Relaxed point defects in Ba3RhZn3 (Cmcm)

Each is one defect in a periodic cell, named by the atoms that it adds and removes. Nearby atoms may have rearranged, and its site needn't be the most stable one. Unless it was free, the lattice is the bulk crystal's, which may come from another functional.

One Zn vacancy (Ba30Rh10Zn29, net moment 1.3 μB), relaxed in r2SCAN:
69
Lattice="0 0 13.0642 -10.5953 -8.2396 0 0 -16.4791 26.1284" pbc="T T T"
Zn -8.475 -6.81 3.266
Rh 0 -0.166 3.266
Zn -8.473 -8.945 4.714
Ba -6.356 -6.331 5.909
Ba 0 -1.899 7.163
Zn -8.47 -7.505 8.377
Zn -4.219 -7.507 8.363
Zn -8.477 -9.651 9.798
Rh -6.342 -8.047 9.798
Ba -6.345 -5.106 9.798
Ba -2.106 -5.119 9.798
Zn -8.47 -7.505 11.219
Zn -4.219 -7.507 11.234
Ba -6.365 -10.149 12.413
Ba 0 -1.899 12.433
Ba -6.356 -6.331 13.687
Ba -8.484 -14.602 13.766
Ba -2.111 -6.362 13.766
Zn -4.274 -8.974 14.877
Zn -8.473 -8.945 14.882
Zn 0 -8.742 15.035
Rh -8.385 -16.738 16.33
Zn -6.336 -15.063 16.33
Ba -2.119 -11.357 16.33
Ba -6.356 -11.348 16.33
Rh -2.21 -8.499 16.33
Rh -6.372 -8.408 16.33
Zn -4.259 -6.824 16.33
Ba 0 -3.026 16.33
Zn 0 -8.742 17.626
Zn -4.274 -8.974 17.784
Ba -8.484 -14.602 18.894
Ba -2.111 -6.362 18.894
Ba -4.239 -14.571 18.974
Ba -8.5 -18.344 20.204
Ba -6.365 -10.149 20.247
Ba -2.095 -10.105 20.204
Zn -6.376 -15.747 21.427
Zn 0 -7.506 21.41
Zn -6.377 -17.89 22.862
Rh -8.492 -16.286 22.862
Rh -4.253 -16.287 22.862
Ba -8.49 -13.359 22.862
Ba -4.251 -13.346 22.862
Ba 0 -13.334 22.862
Zn -4.218 -9.65 22.862
Zn 0 -9.647 22.862
Rh -2.103 -8.046 22.862
Zn -6.376 -15.747 24.298
Zn -2.125 -15.744 24.283
Zn 0 -7.506 24.314
Ba -4.23 -18.388 25.478
Ba -8.5 -18.344 25.521
Ba -2.095 -10.105 25.521
Ba 0 -14.582 26.74
Ba -4.239 -14.571 26.751
Zn -6.321 -17.214 27.941
Zn -2.122 -17.185 27.946
Ba -8.477 -19.597 29.394
Ba -4.239 -19.588 29.394
Rh -4.223 -16.648 29.394
Zn -2.12 -15.05 29.394
Zn -6.321 -17.214 30.848
Zn -2.122 -17.185 30.843
Ba 0 -14.582 32.049
Ba -4.23 -18.388 33.311
Zn -2.125 -15.744 34.506
Zn -2.118 -17.89 35.927
Rh 0 -16.289 35.927
